Relaxed crystal structures

CuZn2InS4 (I-4), relaxed in r2SCAN:
{"group": "I-4", "cell": {"a": 5.465, "c": 10.906}, "sites": [["Cu", "2a", 0, 0, 0], ["Zn", "2b", 0, 0, 0.5], ["Zn", "2c", 0, 0.5, 0.25], ["In", "2d", 0, 0.5, 0.75], ["S", "8g", 0.2364, 0.2585, 0.1183]]}

Mg2AuInS4 (Pmn21), relaxed in r2SCAN:
{"group": "Pmn2_1", "cell": {"a": 8.121, "b": 6.957, "c": 6.64}, "sites": [["Mg", "4b", 0.2456, 0.3301, 0], ["Au", "2a", 0, 0.7708, 0.0387], ["In", "2a", 0, 0.1736, 0.5101], ["S", "2a", 0, 0.8331, 0.3993], ["S", "2a", 0, 0.1683, 0.8797], ["S", "4b", 0.2445, 0.3399, 0.3703]]}

AgCuMg4In2S8 (Pm), relaxed in r2SCAN:
{"group": "Pm", "cell": {"a": 6.907, "b": 8.06, "c": 6.535, "beta": 90.06}, "sites": [["Mg", "2c", 0.332, 0.244, 0], ["Mg", "2c", 0.6694, 0.2438, 0.5017], ["Cu", "1a", 0.83, 0, 0.0021], ["Ag", "1b", 0.164, 0.5, 0.5075], ["In", "1a", 0.163, 0, 0.5021], ["In", "1b", 0.8253, 0.5, 0.0009], ["S", "1a", 0.8324, 0, 0.3592], ["S", "1b", 0.1693, 0.5, 0.8964], ["S", "1a", 0.1517, 0, 0.882], ["S", "1b", 0.8138, 0.5, 0.3798], ["S", "2c", 0.3392, 0.2435, 0.3737], ["S", "2c", 0.6706, 0.238, 0.8785]]}

Ag3Mg4In2AlS10 (C2), relaxed in r2SCAN:
{"group": "C2", "cell": {"a": 12.518, "b": 5.78, "c": 12.766, "beta": 88.13}, "sites": [["Al", "2a", 0, 0.0009, 0], ["Mg", "4c", 0.299, 0.0081, 0.0963], ["Ag", "4c", 0.6028, -0.0001, 0.1915], ["In", "4c", 0.901, -0.009, 0.2976], ["Mg", "4c", 0.1966, 0, 0.4022], ["Ag", "2b", 0, 0.5007, 0.5], ["S", "4c", 0.643, 0.2848, 0.0397], ["S", "4c", 0.9468, 0.2363, 0.1355], ["S", "4c", 0.2518, 0.2353, 0.2502], ["S", "4c", 0.5531, 0.2598, 0.345], ["S", "4c", 0.8438, 0.2431, 0.4447]]}

LiAg2Mg4In2AlS10 (C2), relaxed in r2SCAN:
{"group": "C2", "cell": {"a": 12.519, "b": 5.744, "c": 12.656, "beta": 88.65}, "sites": [["Al", "2a", 0, -0.0004, 0], ["Mg", "4c", 0.3001, 0.0075, 0.0968], ["Ag", "4c", 0.6018, 0.0051, 0.1964], ["In", "4c", 0.9027, -0.008, 0.3016], ["Mg", "4c", 0.1975, -0.0003, 0.4029], ["Li", "2b", 0, 0.502, 0.5], ["S", "4c", 0.643, 0.283, 0.0412], ["S", "4c", 0.9479, 0.2346, 0.1372], ["S", "4c", 0.2529, 0.2375, 0.251], ["S", "4c", 0.5516, 0.2528, 0.3539], ["S", "4c", 0.8492, 0.2546, 0.4477]]}

LiAgCuMg4In2AlS10 (P1), relaxed in r2SCAN:
{"group": "P1", "cell": {"a": 6.848, "b": 5.643, "c": 12.546, "alpha": 89.99, "beta": 89.37, "gamma": 65.6}, "sites": [["Al", "1a", 0.0082, -0.0036, 0.0072], ["Li", "1a", -0.0004, 0.5016, 0.4957], ["Mg", "1a", 0.6, 0.7078, 0.1018], ["Mg", "1a", 0.4031, 0.3074, 0.9083], ["Mg", "1a", 0.3848, 0.8068, 0.3961], ["Mg", "1a", 0.6029, 0.1986, 0.5963], ["Cu", "1a", 0.1974, 0.4092, 0.1963], ["Ag", "1a", 0.802, 0.6063, 0.8067], ["In", "1a", 0.8014, 0.0907, 0.2995], ["In", "1a", 0.195, 0.8934, 0.6987], ["S", "1a", 0.2849, 0.6233, 0.0547], ["S", "1a", 0.7196, 0.9246, 0.9637], ["S", "1a", 0.9164, 0.2966, 0.1426], ["S", "1a", 0.111, 0.1747, 0.8664], ["S", "1a", 0.4799, 0.0229, 0.2464], ["S", "1a", 0.497, 0.4871, 0.7517], ["S", "1a", 0.1014, 0.6836, 0.3415], ["S", "1a", 0.8969, 0.7996, 0.6442], ["S", "1a", 0.694, 0.4119, 0.4459], ["S", "1a", 0.2984, 0.1029, 0.5496]]}

LiAgCuMg4In2AlS10 (P21), relaxed in r2SCAN:
{"group": "P2_1", "cell": {"a": 8.006, "b": 6.467, "c": 17.172, "beta": 96.17}, "sites": [["Cu", "2a", 0.2671, 0.5061, 0.0697], ["In", "2a", 0.7633, 0.5024, 0.0644], ["Mg", "2a", 0.0259, 0.0006, 0.1311], ["Mg", "2a", 0.535, 0.0012, 0.1321], ["Mg", "2a", 0.0546, 0.4957, 0.2653], ["Mg", "2a", 0.5681, 0.4957, 0.2686], ["Ag", "2a", 0.327, -0.0012, 0.3282], ["Al", "2a", 0.8285, -0.0025, 0.3305], ["In", "2a", 0.3618, 0.4987, 0.4721], ["Li", "2a", 0.8738, 0.4948, 0.4638], ["S", "2a", 0.2673, 0.864, 0.0714], ["S", "2a", 0.7629, 0.8863, 0.0588], ["S", "2a", 0.039, 0.3799, 0.1295], ["S", "2a", 0.5207, 0.3807, 0.1318], ["S", "2a", 0.0399, 0.875, 0.2665], ["S", "2a", 0.5867, 0.8752, 0.2671], ["S", "2a", 0.3237, 0.3937, 0.3328], ["S", "2a", 0.829, 0.3469, 0.3321], ["S", "2a", 0.3601, 0.8804, 0.4717], ["S", "2a", 0.8696, 0.8745, 0.4549]]}

LiAgCuMg4In2AlS10 (C2), relaxed in r2SCAN:
{"group": "C2", "cell": {"a": 5.613, "b": 27.548, "c": 5.699, "beta": 89.99}, "sites": [["Cu", "2a", 0, -0.0005, 0], ["In", "2b", 0, 0.5012, 0.5], ["Mg", "2a", 0, 0.6, 0], ["Mg", "2b", 0, 0.1005, 0.5], ["Ag", "2a", 0, 0.1979, 0], ["Al", "2b", 0, 0.6993, 0.5], ["Li", "2a", 0, 0.7981, 0], ["In", "2b", 0, 0.298, 0.5], ["Mg", "2a", 0, 0.4017, 0], ["Mg", "2b", 0, 0.8996, 0.5], ["S", "4c", 0.2348, 0.0492, 0.2358], ["S", "4c", 0.2738, 0.1506, 0.7284], ["S", "4c", 0.2748, 0.2471, 0.2656], ["S", "4c", 0.2498, 0.3496, 0.7573], ["S", "4c", 0.2624, 0.4516, 0.2416]]}
